Relaxed structures from a DFT study of an adatom of Fe on free-standing monolayer 2H-WS2

They can include metastable forms and reference structures, such as a clean host or a free molecule. Learned potentials proposed many of the starting structures, and made any amorphous part.

A slab (FeS72W36, charge -1, net moment 1 μB), relaxed in HSE06:
109
Lattice="18.9535 0 0 -9.4768 16.4142 0 0 0 19" pbc="T T F"
S 0.013 1.841 7.328
S 3.17 1.833 7.321
S 6.322 1.823 7.319
S 9.483 1.821 7.315
S 12.648 1.821 7.324
S 15.806 1.817 7.335
S -1.575 4.552 7.333
S 1.583 4.556 7.326
S 4.744 4.559 7.317
S 7.902 4.557 7.313
S 11.063 4.556 7.316
S 14.224 4.55 7.324
S -3.156 7.297 7.316
S 0.001 7.293 7.317
S 3.16 7.296 7.313
S 6.32 7.294 7.311
S 9.481 7.292 7.313
S 12.641 7.291 7.315
S -4.739 10.034 7.317
S -1.581 10.032 7.314
S 1.578 10.032 7.314
S 4.738 10.029 7.313
S 7.9 10.026 7.317
S 11.058 10.028 7.319
S -6.328 12.774 7.324
S -3.166 12.77 7.319
S -0.002 12.767 7.314
S 3.161 12.766 7.317
S 6.323 12.765 7.326
S 9.475 12.752 7.32
S -4.751 15.507 7.324
S -1.583 15.501 7.317
S 1.579 15.499 7.316
S 4.746 15.502 7.333
S 7.889 15.483 7.328
S -7.945 15.53 7.377
W 3.177 0.038 8.885
W 18.856 0.056 8.901
W -1.567 2.733 8.901
W 1.614 2.735 8.887
W 4.747 2.74 8.88
W 7.905 2.735 8.872
W 11.061 2.733 8.875
W 14.224 2.731 8.887
W -3.159 5.479 8.879
W 0.004 5.477 8.883
W 3.164 5.478 8.874
W 6.326 5.474 8.87
W 9.48 5.469 8.87
W 12.641 5.469 8.875
W -4.736 8.209 8.873
W -1.577 8.21 8.873
W 1.581 8.209 8.872
W 4.742 8.205 8.87
W 7.899 8.199 8.871
W 11.06 8.2 8.872
W -6.317 10.945 8.877
W -3.158 10.945 8.873
W -0.002 10.944 8.871
W 3.158 10.941 8.872
W 6.314 10.935 8.874
W 9.477 10.933 8.88
W 7.915 13.649 8.887
W 11.032 13.644 8.885
W -4.743 13.681 8.883
W -1.581 13.677 8.873
W 1.578 13.675 8.874
W 4.735 13.672 8.883
W -3.16 16.412 8.877
W -0.001 16.412 8.873
W 3.152 16.41 8.879
W 6.326 16.405 8.901
S 6.33 1.825 10.433
S 9.481 1.821 10.43
S 12.635 1.821 10.436
S -1.58 4.576 10.44
S 1.592 4.573 10.436
S 4.749 4.568 10.432
S 7.902 4.559 10.428
S 11.059 4.558 10.43
S 14.218 4.561 10.436
S -3.157 7.303 10.433
S 0.003 7.303 10.434
S 3.162 7.3 10.43
S 6.32 7.294 10.429
S 9.48 7.291 10.428
S 12.64 7.293 10.43
S -4.736 10.032 10.432
S -1.579 10.033 10.431
S 1.578 10.032 10.428
S 4.736 10.026 10.43
S 7.895 10.018 10.432
S 11.061 10.02 10.433
S 6.313 12.749 10.436
S -6.319 12.762 10.44
S -3.159 12.766 10.432
S -0.002 12.765 10.431
S 3.154 12.76 10.434
S -4.735 15.506 10.44
S -1.58 15.5 10.432
S 1.573 15.497 10.433
S 4.724 15.495 10.44
S 3.185 1.838 10.457
S 15.794 1.824 10.459
S 0.012 1.92 10.526
S 9.477 12.737 10.457
S 7.82 15.444 10.526
S -7.889 15.497 10.471
Fe 18.896 0.033 11.689

A slab (FeS72W36, charge -1, net moment 3 μB), relaxed in HSE06:
109
Lattice="18.9535 0 0 -9.4768 16.4142 0 0 0 19" pbc="T T F"
S -0.001 1.823 7.195
S 3.159 1.822 7.188
S 6.318 1.825 7.183
S 9.476 1.824 7.18
S 12.637 1.824 7.183
S 15.795 1.825 7.187
S -1.58 4.554 7.189
S 1.581 4.555 7.189
S 4.738 4.558 7.183
S 7.898 4.558 7.179
S 11.058 4.56 7.18
S 14.214 4.559 7.183
S -3.158 7.295 7.182
S -0.001 7.292 7.184
S 3.159 7.293 7.181
S 6.319 7.295 7.179
S 9.477 7.295 7.179
S 12.636 7.294 7.18
S -4.74 10.032 7.183
S -1.58 10.03 7.182
S 1.581 10.031 7.181
S 4.739 10.032 7.181
S 7.899 10.03 7.182
S 11.056 10.032 7.183
S -6.322 12.767 7.19
S -3.161 12.769 7.184
S -0.001 12.768 7.182
S 3.162 12.768 7.183
S 6.324 12.769 7.188
S 9.477 12.767 7.187
S -7.898 15.504 7.195
S -4.743 15.506 7.189
S -1.58 15.502 7.182
S 1.581 15.504 7.182
S 4.741 15.506 7.189
S 7.899 15.502 7.194
W 0 0 8.744
W 3.16 0.007 8.748
W 6.32 0.002 8.74
W 9.476 0.001 8.737
W 12.634 0.002 8.74
W 15.793 0.008 8.748
W 1.587 2.733 8.748
W 4.741 2.736 8.74
W 7.899 2.736 8.736
W 11.055 2.736 8.736
W 14.213 2.737 8.74
W 17.367 2.733 8.748
W -3.161 5.473 8.74
W 0 5.47 8.743
W 3.162 5.472 8.739
W 6.32 5.472 8.735
W 9.477 5.471 8.734
W 12.634 5.472 8.736
W -4.739 8.206 8.737
W -1.579 8.207 8.737
W 1.58 8.206 8.737
W 4.74 8.207 8.735
W 7.898 8.205 8.735
W 11.057 8.205 8.736
W -3.159 10.943 8.738
W 0 10.943 8.736
W 3.159 10.943 8.736
W 6.319 10.94 8.739
W 9.477 10.94 8.74
W 12.635 10.94 8.74
W -4.739 13.68 8.743
W -1.58 13.678 8.737
W 1.58 13.678 8.737
W 4.74 13.678 8.742
W 7.903 13.673 8.748
W 11.05 13.674 8.748
S -0.001 1.839 10.32
S 3.169 1.828 10.307
S 6.323 1.827 10.294
S 9.476 1.825 10.292
S 12.632 1.825 10.294
S 15.787 1.829 10.307
S -1.583 4.564 10.298
S 1.584 4.566 10.298
S 4.742 4.562 10.294
S 7.899 4.559 10.29
S 11.056 4.561 10.291
S 14.21 4.562 10.295
S -3.158 7.298 10.293
S 0 7.297 10.293
S 3.161 7.296 10.292
S 6.319 7.295 10.291
S 9.476 7.294 10.29
S 12.635 7.294 10.292
S -4.738 10.029 10.293
S -1.579 10.03 10.292
S 1.58 10.031 10.291
S 4.737 10.029 10.292
S 7.898 10.024 10.293
S 11.057 10.026 10.294
S -6.314 12.76 10.299
S -3.157 12.766 10.294
S 0 12.766 10.292
S 3.158 12.765 10.293
S 6.316 12.761 10.298
S 9.476 12.756 10.307
S -7.884 15.496 10.321
S -4.732 15.503 10.299
S -1.577 15.501 10.293
S 1.578 15.503 10.293
S 4.731 15.503 10.298
S 7.885 15.493 10.32
Fe 18.951 0.001 11.821

A slab (FeS72W36, charge -1, net moment 3 μB), relaxed in HSE06:
109
Lattice="18.9535 0 0 -9.4768 16.4142 0 0 0 19" pbc="T T F"
S 3.15 1.819 7.442
S 6.316 1.816 7.414
S 9.48 1.816 7.414
S 12.644 1.818 7.441
S 1.572 4.556 7.44
S 4.735 4.557 7.41
S 7.898 4.557 7.399
S 11.062 4.557 7.41
S 14.225 4.555 7.441
S -3.152 7.276 7.442
S -0.007 7.277 7.442
S 3.151 7.297 7.414
S 6.316 7.297 7.399
S 9.48 7.296 7.399
S 12.644 7.297 7.414
S -4.735 10.033 7.425
S -1.579 10.027 7.43
S 1.577 10.033 7.425
S 4.734 10.037 7.414
S 7.898 10.036 7.41
S 11.062 10.037 7.414
S -6.331 12.782 7.442
S -3.162 12.769 7.43
S 0.003 12.768 7.43
S 3.172 12.782 7.442
S 6.317 12.775 7.44
S 9.477 12.777 7.443
S -4.758 15.506 7.442
S -1.579 15.499 7.425
S 1.6 15.506 7.442
S -0.029 1.806 7.536
S 15.825 1.807 7.536
S -1.579 4.507 7.506
S -7.942 15.529 7.505
S 4.785 15.528 7.506
S 7.899 15.536 7.536
W 3.16 0.01 9.018
W 6.319 -0.001 8.983
W 9.477 -0.001 8.983
W 12.635 0.011 9.017
W 4.75 2.739 8.976
W 7.897 2.737 8.965
W 11.048 2.738 8.977
W 14.194 2.748 9.004
W 1.598 2.75 9.005
W 0.012 5.467 9.017
W 3.168 5.478 8.976
W 6.321 5.473 8.958
W 9.475 5.473 8.958
W 12.63 5.478 8.977
W 15.786 5.467 9.018
W -4.737 8.208 8.983
W -1.58 8.208 8.995
W 1.579 8.208 8.982
W 4.739 8.207 8.965
W 7.898 8.204 8.958
W 11.055 8.207 8.965
W -6.317 10.943 8.983
W -3.158 10.943 8.986
W 0 10.943 8.986
W 3.158 10.943 8.982
W 6.316 10.932 8.977
W 9.48 10.932 8.977
W -4.738 13.679 8.996
W -1.579 13.678 8.986
W 1.579 13.679 8.995
W 4.749 13.671 9.017
W 7.894 13.656 9.005
W 11.048 13.674 9.018
W 15.817 0.011 9.118
W 18.935 0.011 9.119
W 17.376 2.712 9.119
S 6.328 1.829 10.533
S 9.467 1.829 10.533
S 4.754 4.568 10.526
S 7.898 4.565 10.518
S 11.042 4.568 10.526
S 3.169 7.301 10.533
S 6.323 7.292 10.518
S 9.473 7.292 10.518
S 12.626 7.301 10.533
S -4.739 10.03 10.541
S -1.579 10.036 10.548
S 1.581 10.03 10.541
S 4.738 10.02 10.533
S 7.898 10.013 10.526
S 11.057 10.02 10.533
S -3.155 12.765 10.548
S -0.004 12.764 10.548
S -1.579 15.504 10.541
S 3.194 1.844 10.562
S 12.601 1.843 10.563
S -1.579 4.592 10.604
S 1.615 4.582 10.563
S 14.182 4.58 10.562
S -3.165 7.305 10.555
S 0.007 7.306 10.554
S 6.316 12.725 10.564
S 9.477 12.727 10.562
S -6.312 12.756 10.555
S 3.153 12.756 10.554
S -7.868 15.486 10.606
S -4.726 15.503 10.555
S 1.568 15.503 10.554
S 4.711 15.486 10.604
S 0.121 1.895 10.748
S 15.676 1.892 10.747
S 7.897 15.363 10.748
Fe 17.377 0.911 11.601

A slab (FeS72W36, charge -2), relaxed in r2SCAN+rVV10:
109
Lattice="19.0199 0 0 -9.5099 16.4717 0 0 0 19" pbc="T T F"
S 0 1.832 7.47
S 3.17 1.83 7.485
S 6.335 1.828 7.488
S 9.51 1.828 7.488
S 12.685 1.828 7.488
S 15.851 1.829 7.486
S -1.581 4.576 7.481
S 1.582 4.576 7.481
S 4.752 4.572 7.488
S 7.924 4.574 7.489
S 11.097 4.574 7.489
S 14.269 4.571 7.488
S -3.167 7.322 7.484
S 0.001 7.321 7.484
S 3.169 7.322 7.485
S 6.339 7.321 7.489
S 9.51 7.322 7.489
S 12.682 7.321 7.488
S -4.752 10.066 7.484
S -1.583 10.066 7.484
S 1.584 10.066 7.485
S 4.753 10.066 7.485
S 7.927 10.071 7.488
S 11.094 10.071 7.488
S -6.336 12.814 7.48
S -3.169 12.81 7.483
S 0.001 12.809 7.485
S 3.17 12.81 7.484
S 6.337 12.814 7.481
S 9.51 12.812 7.485
S -7.922 15.555 7.469
S -4.756 15.552 7.481
S -1.584 15.554 7.484
S 1.585 15.554 7.485
S 4.756 15.552 7.482
S 7.923 15.555 7.47
W 0.001 -0.001 8.994
W 3.166 -0.001 9.044
W 15.855 -0.001 9.044
W -1.582 2.741 9.044
W 1.583 2.741 9.044
W 7.924 2.742 9.05
W 11.097 2.742 9.05
W -3.165 5.493 9.046
W 0.001 5.492 9.047
W 3.166 5.493 9.046
W 6.337 5.49 9.05
W 12.684 5.49 9.05
W -4.751 8.237 9.048
W -1.583 8.237 9.047
W 1.584 8.238 9.047
W 4.752 8.237 9.049
W 7.924 8.238 9.05
W 11.097 8.238 9.049
W -6.335 10.983 9.045
W -3.167 10.981 9.047
W 0 10.981 9.048
W 3.168 10.981 9.048
W 6.336 10.983 9.046
W -7.926 13.73 9.044
W -4.753 13.725 9.046
W -1.584 13.723 9.047
W 1.584 13.723 9.047
W 4.754 13.725 9.047
W 7.927 13.73 9.044
W -3.169 16.466 9.046
W 0 16.467 9.048
W 3.17 16.466 9.046
W 4.751 2.742 9.052
W 14.27 2.742 9.052
W 9.51 5.49 9.05
W 9.511 10.986 9.052
S 3.16 1.824 10.617
S 6.336 1.825 10.61
S 9.51 1.827 10.61
S 12.684 1.825 10.61
S 15.861 1.824 10.617
S -1.583 4.571 10.608
S 1.584 4.571 10.608
S 4.75 4.574 10.61
S 7.923 4.574 10.611
S 11.097 4.574 10.61
S 14.271 4.574 10.61
S -3.167 7.321 10.61
S 0 7.32 10.609
S 3.168 7.321 10.611
S 6.338 7.322 10.611
S 9.511 7.323 10.611
S 12.683 7.322 10.61
S -4.752 10.067 10.61
S -1.584 10.066 10.611
S 1.584 10.066 10.611
S 4.753 10.068 10.611
S 7.924 10.071 10.611
S 11.097 10.071 10.61
S -6.342 12.814 10.607
S -3.17 12.811 10.609
S 0 12.81 10.611
S 3.171 12.811 10.61
S 6.343 12.814 10.608
S 9.511 12.823 10.617
S -4.759 15.557 10.607
S -1.585 15.553 10.61
S 1.586 15.553 10.611
S 4.759 15.557 10.608
S 0.001 1.856 10.703
S -7.901 15.543 10.703
S 7.902 15.543 10.703
Fe 0.001 -0.001 11.531

A slab (FeS72W36, charge -2, net moment 2 μB), relaxed in r2SCAN+rVV10:
109
Lattice="19.0199 0 0 -9.5099 16.4717 0 0 0 19" pbc="T T F"
S -3.168 7.32 7.45
S 1.586 15.554 7.45
S 0.012 1.825 7.466
S 3.17 1.832 7.469
S 6.336 1.831 7.456
S 9.512 1.83 7.454
S 12.69 1.827 7.455
S 15.862 1.823 7.47
S -1.581 4.57 7.458
S 1.584 4.574 7.457
S 4.755 4.573 7.455
S 7.926 4.574 7.453
S 11.099 4.572 7.453
S 14.272 4.567 7.454
S 0 7.32 7.454
S 3.169 7.32 7.451
S 6.341 7.319 7.455
S 9.511 7.32 7.453
S 12.68 7.318 7.455
S -4.758 10.068 7.452
S -1.587 10.067 7.451
S 1.584 10.066 7.451
S 4.755 10.067 7.451
S 7.926 10.066 7.455
S 11.092 10.067 7.456
S -6.347 12.816 7.458
S -3.176 12.814 7.456
S -0.002 12.812 7.45
S 3.171 12.811 7.454
S 6.341 12.812 7.457
S 9.508 12.808 7.469
S 7.937 15.548 7.468
S -7.949 15.569 7.495
S -4.764 15.559 7.458
S -1.588 15.557 7.451
S 4.762 15.555 7.458
W 3.174 0.013 9.026
W 6.341 0.001 9.014
W 18.984 0.023 9.028
W -1.568 2.744 9.025
W 1.591 2.748 9.031
W 7.923 2.744 9.014
W 11.103 2.742 9.013
W 14.267 2.743 9.021
W 4.761 2.751 9.023
W -3.17 5.494 9.013
W 0 5.489 9.018
W 3.173 5.494 9.014
W 6.34 5.486 9.014
W 9.512 5.488 9.013
W 12.686 5.483 9.013
W -4.75 8.237 9.011
W -1.588 8.238 9.011
W 1.586 8.238 9.011
W 4.75 8.238 9.011
W 7.928 8.236 9.014
W 11.094 8.236 9.014
W -3.172 10.979 9.012
W -0.002 10.982 9.011
W 3.169 10.978 9.012
W 6.338 10.976 9.014
W 9.508 10.971 9.024
W 12.679 10.979 9.015
W -4.763 13.73 9.018
W -1.584 13.728 9.012
W 1.581 13.727 9.011
W 4.756 13.726 9.018
W 7.926 13.717 9.031
W 11.085 13.714 9.027
W 0 16.465 9.011
W 3.167 16.469 9.013
W 6.349 16.457 9.025
S 3.174 1.832 10.594
S 6.345 1.829 10.578
S 9.513 1.829 10.57
S 12.683 1.826 10.576
S 15.861 1.823 10.589
S -1.589 4.582 10.577
S 1.593 4.588 10.581
S 4.757 4.58 10.578
S 7.927 4.574 10.573
S 11.099 4.572 10.572
S 14.27 4.574 10.576
S -3.168 7.323 10.574
S -0.001 7.325 10.573
S 3.169 7.324 10.573
S 6.34 7.319 10.571
S 9.511 7.318 10.573
S 12.682 7.317 10.571
S -4.754 10.065 10.573
S -1.586 10.067 10.572
S 1.583 10.067 10.572
S 4.751 10.064 10.573
S 7.921 10.06 10.579
S 11.098 10.06 10.578
S -6.34 12.802 10.58
S -3.171 12.811 10.572
S -0.002 12.811 10.572
S 3.166 12.809 10.572
S 6.333 12.797 10.582
S 9.51 12.805 10.594
S -4.748 15.56 10.579
S -1.585 15.555 10.573
S 1.583 15.553 10.573
S 4.747 15.556 10.577
S 0.015 1.91 10.701
S -7.875 15.526 10.675
S 7.864 15.503 10.698
Fe 18.985 0.022 11.55

A slab (FeS72W36, charge -2), relaxed in r2SCAN+rVV10:
109
Lattice="19.0199 0 0 -9.5099 16.4717 0 0 0 19" pbc="T T F"
S 3.156 1.826 7.688
S 6.336 1.823 7.658
S 9.515 1.823 7.658
S 12.695 1.826 7.689
S -1.585 4.566 7.692
S 1.575 4.564 7.688
S 4.75 4.572 7.656
S 7.925 4.572 7.651
S 11.101 4.572 7.656
S 14.275 4.564 7.689
S -3.165 7.31 7.671
S -0.005 7.31 7.67
S 3.163 7.32 7.658
S 6.338 7.322 7.651
S 9.513 7.322 7.651
S 12.688 7.32 7.658
S -4.752 10.067 7.662
S -1.585 10.064 7.663
S 1.582 10.067 7.661
S 4.752 10.072 7.658
S 7.925 10.072 7.656
S 11.099 10.072 7.658
S -6.346 12.82 7.67
S -3.171 12.811 7.663
S 0.001 12.811 7.663
S 3.176 12.82 7.67
S 6.345 12.825 7.688
S 9.506 12.825 7.688
S -7.933 15.561 7.692
S -4.766 15.557 7.67
S -1.585 15.553 7.662
S 1.596 15.557 7.67
S 4.763 15.561 7.692
S -0.013 1.822 7.752
S 15.864 1.821 7.754
S 7.925 15.572 7.752
W 4.762 2.747 9.226
W 7.925 2.741 9.215
W 11.088 2.747 9.226
W -3.168 5.492 9.245
W -0.002 5.492 9.245
W 3.176 5.495 9.225
W 6.34 5.489 9.212
W 9.511 5.489 9.212
W 12.675 5.495 9.226
W -4.751 8.238 9.225
W -1.585 8.239 9.23
W 1.582 8.238 9.225
W 4.752 8.237 9.215
W 7.925 8.236 9.212
W 11.098 8.237 9.215
W -6.335 10.982 9.225
W -3.168 10.981 9.226
W -0.001 10.982 9.225
W 3.166 10.982 9.225
W 6.339 10.973 9.225
W 9.512 10.973 9.226
W -7.922 13.726 9.245
W -4.751 13.724 9.229
W -1.585 13.724 9.225
W 1.582 13.724 9.229
W 4.753 13.727 9.245
W -6.339 16.468 9.245
W -3.169 16.467 9.225
W -0.001 16.467 9.225
W 3.17 16.468 9.245
W 15.869 0.009 9.308
W 19.001 0.011 9.308
W 1.587 2.745 9.266
W 14.264 2.746 9.266
W 17.436 2.724 9.308
W 7.926 13.725 9.266
S 3.202 1.831 10.805
S 6.348 1.829 10.782
S 9.503 1.829 10.783
S 12.649 1.831 10.805
S -1.585 4.582 10.825
S 1.602 4.602 10.805
S 4.764 4.58 10.783
S 7.925 4.576 10.773
S 11.087 4.58 10.783
S 14.248 4.602 10.806
S -3.17 7.329 10.796
S 0.001 7.329 10.795
S 3.174 7.327 10.782
S 6.341 7.32 10.773
S 9.509 7.32 10.773
S 12.677 7.327 10.783
S -4.752 10.067 10.788
S -1.585 10.07 10.79
S 1.583 10.067 10.788
S 4.751 10.059 10.782
S 7.925 10.056 10.783
S 11.099 10.059 10.783
S -6.332 12.806 10.795
S -3.166 12.809 10.79
S -0.003 12.809 10.79
S 3.163 12.806 10.795
S 6.326 12.783 10.805
S 9.525 12.782 10.805
S -7.919 15.552 10.824
S -4.747 15.552 10.795
S -1.585 15.553 10.788
S 1.577 15.552 10.795
S 4.749 15.552 10.825
S 0.134 1.908 11.032
S 15.715 1.906 11.032
S 7.926 15.401 11.031
Fe 17.435 0.915 11.349

A slab (FeS72W36, charge -2, net moment 2 μB), relaxed in r2SCAN+rVV10:
109
Lattice="19.0199 0 0 -9.5099 16.4717 0 0 0 19" pbc="T T F"
S 6.338 1.823 7.445
S 9.512 1.822 7.446
S 4.749 4.572 7.443
S 7.926 4.572 7.431
S 11.101 4.573 7.443
S 3.164 7.322 7.445
S 6.338 7.322 7.431
S 9.513 7.322 7.431
S 12.689 7.323 7.447
S 4.75 10.071 7.447
S 7.927 10.071 7.444
S 11.102 10.072 7.447
S 3.162 1.824 7.47
S 12.69 1.824 7.471
S -1.584 4.523 7.537
S 1.577 4.571 7.47
S 14.275 4.571 7.472
S -3.161 7.303 7.473
S -0.008 7.302 7.474
S -4.752 10.067 7.459
S -1.584 10.061 7.464
S 1.582 10.068 7.459
S -6.351 12.827 7.473
S -3.173 12.813 7.464
S 0.003 12.813 7.463
S 3.183 12.826 7.475
S 6.34 12.822 7.472
S 9.512 12.821 7.473
S -7.968 15.582 7.537
S -4.775 15.559 7.475
S -1.584 15.551 7.459
S 1.605 15.559 7.475
S 4.797 15.58 7.537
S -0.027 1.814 7.56
S 15.879 1.813 7.566
S 7.926 15.589 7.567
W 6.339 0.002 9.017
W 9.511 0 9.018
W 4.765 2.745 9.01
W 7.925 2.747 8.999
W 11.088 2.745 9.011
W 1.603 2.755 9.036
W 14.245 2.757 9.037
W 3.175 5.498 9.01
W 6.345 5.493 8.992
W 9.506 5.494 8.992
W 12.676 5.498 9.011
W -4.751 8.234 9.018
W -1.586 8.235 9.031
W 1.586 8.233 9.017
W 4.757 8.234 8.999
W 7.926 8.229 8.993
W 11.094 8.234 9
W -6.339 10.985 9.018
W -3.167 10.982 9.022
W -0.002 10.983 9.022
W 3.171 10.981 9.018
W 6.337 10.974 9.011
W 9.515 10.973 9.011
W -4.755 13.725 9.031
W -1.584 13.722 9.022
W 1.584 13.725 9.031
W 7.925 13.702 9.038
W 3.172 0.014 9.051
W 12.678 0.013 9.052
W 17.44 2.712 9.15
W 0.014 5.485 9.051
W 15.839 5.488 9.052
W 4.766 13.717 9.053
W 11.088 13.716 9.052
W 15.873 0.013 9.152
W 18.995 0.02 9.15
S 3.204 1.849 10.6
S 6.35 1.837 10.57
S 9.5 1.836 10.569
S 12.648 1.849 10.6
S -1.583 4.601 10.637
S 1.619 4.594 10.6
S 4.769 4.583 10.561
S 7.926 4.58 10.555
S 11.081 4.585 10.561
S 14.233 4.595 10.599
S -3.175 7.33 10.593
S 0.006 7.329 10.591
S 3.181 7.325 10.57
S 6.345 7.318 10.555
S 9.506 7.317 10.556
S 12.672 7.326 10.57
S 7.926 10.048 10.561
S -4.757 10.064 10.578
S -1.584 10.069 10.586
S 1.587 10.065 10.577
S 4.755 10.054 10.57
S 11.096 10.055 10.57
S -6.333 12.801 10.593
S -3.166 12.809 10.586
S -0.004 12.808 10.587
S 3.165 12.8 10.592
S 6.34 12.773 10.601
S 9.511 12.772 10.599
S -7.901 15.544 10.637
S 4.729 15.541 10.64
S -4.744 15.557 10.591
S -1.584 15.557 10.577
S 1.574 15.557 10.592
S 0.116 1.896 10.786
S 15.735 1.896 10.78
S 7.925 15.422 10.779
Fe 17.434 0.913 11.569

A slab (FeS72W36, charge -2, net moment 4 μB), relaxed in r2SCAN+rVV10:
109
Lattice="19.0199 0 0 -9.5099 16.4717 0 0 0 19" pbc="T T F"
S 6.338 1.823 7.448
S 9.512 1.821 7.449
S 4.749 4.571 7.446
S 7.925 4.572 7.434
S 11.099 4.573 7.446
S 3.163 7.321 7.448
S 6.337 7.321 7.434
S 9.512 7.321 7.434
S 4.749 10.071 7.449
S 7.925 10.07 7.446
S 11.1 10.072 7.45
S 3.161 1.824 7.474
S 12.69 1.824 7.475
S -1.585 4.524 7.538
S 1.576 4.57 7.474
S 14.273 4.571 7.475
S -3.162 7.302 7.476
S -0.008 7.301 7.477
S 12.688 7.321 7.45
S -4.753 10.066 7.462
S -1.585 10.061 7.466
S 1.581 10.067 7.461
S -6.352 12.826 7.476
S -3.174 12.813 7.466
S 0.002 12.812 7.465
S 3.182 12.825 7.477
S 6.34 12.821 7.475
S 9.511 12.819 7.475
S -7.968 15.581 7.538
S -4.776 15.558 7.477
S -1.585 15.551 7.461
S 1.604 15.559 7.477
S 4.794 15.578 7.535
S -0.028 1.813 7.562
S 15.878 1.813 7.567
S 7.925 15.588 7.567
W 6.339 0 9.02
W 9.509 -0.001 9.02
W 4.765 2.745 9.013
W 7.924 2.747 9.002
W 11.087 2.745 9.014
W 1.601 2.755 9.04
W 14.246 2.757 9.04
W 3.175 5.498 9.013
W 6.343 5.491 8.995
W 9.505 5.492 8.995
W 12.674 5.496 9.014
W -4.752 8.234 9.021
W -1.586 8.235 9.033
W 1.586 8.233 9.02
W 4.756 8.234 9.002
W 7.925 8.23 8.995
W 11.093 8.234 9.003
W -6.34 10.983 9.021
W -3.169 10.981 9.025
W -0.003 10.982 9.024
W 3.169 10.979 9.02
W 6.336 10.973 9.014
W 9.512 10.971 9.014
W -4.756 13.725 9.033
W -1.585 13.723 9.024
W 1.583 13.725 9.032
W 7.927 13.704 9.041
W 3.17 0.012 9.053
W 12.68 0.011 9.054
W 15.867 0.008 9.149
W 0.012 5.484 9.053
W 15.838 5.486 9.054
W 4.765 13.72 9.054
W 11.086 13.717 9.054
W 18.996 0.018 9.15
W 17.439 2.715 9.15
S 3.203 1.848 10.602
S 6.349 1.836 10.572
S 9.5 1.834 10.572
S 12.648 1.848 10.601
S -1.584 4.601 10.639
S 1.618 4.595 10.602
S 4.768 4.582 10.564
S 7.925 4.58 10.558
S 11.08 4.583 10.564
S 14.231 4.595 10.602
S -3.176 7.33 10.595
S 0.006 7.328 10.593
S 3.18 7.325 10.572
S 6.344 7.317 10.558
S 9.504 7.316 10.559
S 12.671 7.325 10.572
S 7.925 10.048 10.565
S -4.758 10.064 10.581
S -1.585 10.069 10.588
S 1.586 10.065 10.58
S 4.754 10.054 10.572
S 11.095 10.055 10.572
S -6.334 12.801 10.595
S -3.167 12.809 10.588
S -0.005 12.808 10.588
S 3.165 12.8 10.593
S 6.34 12.773 10.602
S 9.511 12.771 10.602
S -7.902 15.544 10.64
S 4.728 15.54 10.642
S -4.745 15.557 10.593
S -1.585 15.557 10.58
S 1.573 15.557 10.593
S 0.116 1.896 10.783
S 15.735 1.894 10.779
S 7.923 15.423 10.779
Fe 17.435 0.914 11.566

A slab (FeS72W36, charge -2), relaxed in HSE06:
109
Lattice="18.9535 0 0 -9.4768 16.4142 0 0 0 19" pbc="T T F"
S -0.001 1.827 7.479
S 3.157 1.824 7.495
S 6.312 1.823 7.497
S 9.476 1.823 7.497
S 12.64 1.823 7.497
S 15.794 1.824 7.495
S -1.577 4.559 7.49
S 1.575 4.559 7.49
S 4.734 4.556 7.497
S 7.895 4.559 7.498
S 11.057 4.559 7.498
S 14.217 4.556 7.497
S -3.159 7.297 7.493
S -0.001 7.296 7.492
S 3.156 7.297 7.493
S 6.316 7.296 7.497
S 9.476 7.297 7.498
S 12.636 7.296 7.497
S -4.738 10.032 7.493
S -1.58 10.032 7.493
S 1.577 10.032 7.493
S 4.735 10.032 7.493
S 7.898 10.036 7.497
S 11.053 10.036 7.497
S -6.318 12.771 7.49
S -3.16 12.767 7.492
S -0.001 12.766 7.493
S 3.158 12.767 7.492
S 6.316 12.77 7.49
S 9.475 12.768 7.495
S -7.897 15.502 7.479
S -4.742 15.501 7.49
S -1.58 15.501 7.493
S 1.578 15.501 7.493
S 4.74 15.5 7.49
S 7.894 15.501 7.479
W -0.002 0.001 9.002
W 3.153 0.002 9.047
W 15.799 0.001 9.047
W -1.579 2.732 9.047
W 1.577 2.732 9.047
W -3.156 5.474 9.05
W 3.154 5.474 9.05
W -6.315 10.946 9.05
W 6.313 10.945 9.05
W 7.9 13.682 9.047
W 11.051 13.683 9.047
W -3.16 16.41 9.05
W 3.158 16.41 9.05
W 4.733 2.734 9.057
W 7.895 2.734 9.054
W 11.057 2.734 9.054
W 14.218 2.734 9.057
W -0.001 5.473 9.051
W 6.314 5.472 9.054
W 9.476 5.472 9.054
W 12.637 5.472 9.054
W -4.737 8.209 9.052
W -1.579 8.209 9.051
W 1.577 8.209 9.051
W 4.734 8.209 9.052
W 7.895 8.21 9.054
W 11.056 8.21 9.054
W -3.158 10.944 9.05
W -0.001 10.943 9.051
W 3.155 10.944 9.051
W 9.475 10.948 9.056
W -4.739 13.679 9.05
W -1.58 13.677 9.05
W 1.578 13.677 9.05
W 4.736 13.678 9.051
W -0.001 16.411 9.052
S 3.147 1.818 10.616
S 6.313 1.82 10.61
S 9.476 1.821 10.61
S 12.638 1.82 10.61
S 15.804 1.818 10.616
S -1.579 4.555 10.606
S 1.577 4.555 10.606
S 4.732 4.559 10.61
S 7.894 4.559 10.61
S 11.057 4.559 10.61
S 14.22 4.559 10.61
S -3.157 7.297 10.609
S -0.001 7.295 10.608
S 3.155 7.297 10.609
S 6.314 7.297 10.61
S 9.476 7.298 10.61
S 12.637 7.297 10.61
S -4.737 10.034 10.609
S -1.58 10.032 10.609
S 1.577 10.032 10.609
S 4.735 10.034 10.609
S 7.894 10.037 10.61
S 11.057 10.037 10.61
S -6.323 12.772 10.606
S -3.161 12.768 10.608
S -0.001 12.766 10.609
S 3.159 12.768 10.608
S 6.321 12.772 10.606
S 9.476 12.779 10.616
S -4.746 15.504 10.606
S -1.582 15.5 10.609
S 1.579 15.5 10.609
S 4.743 15.504 10.606
S -0.001 1.854 10.707
S -7.873 15.488 10.707
S 7.871 15.488 10.707
Fe -0.001 0.001 11.521
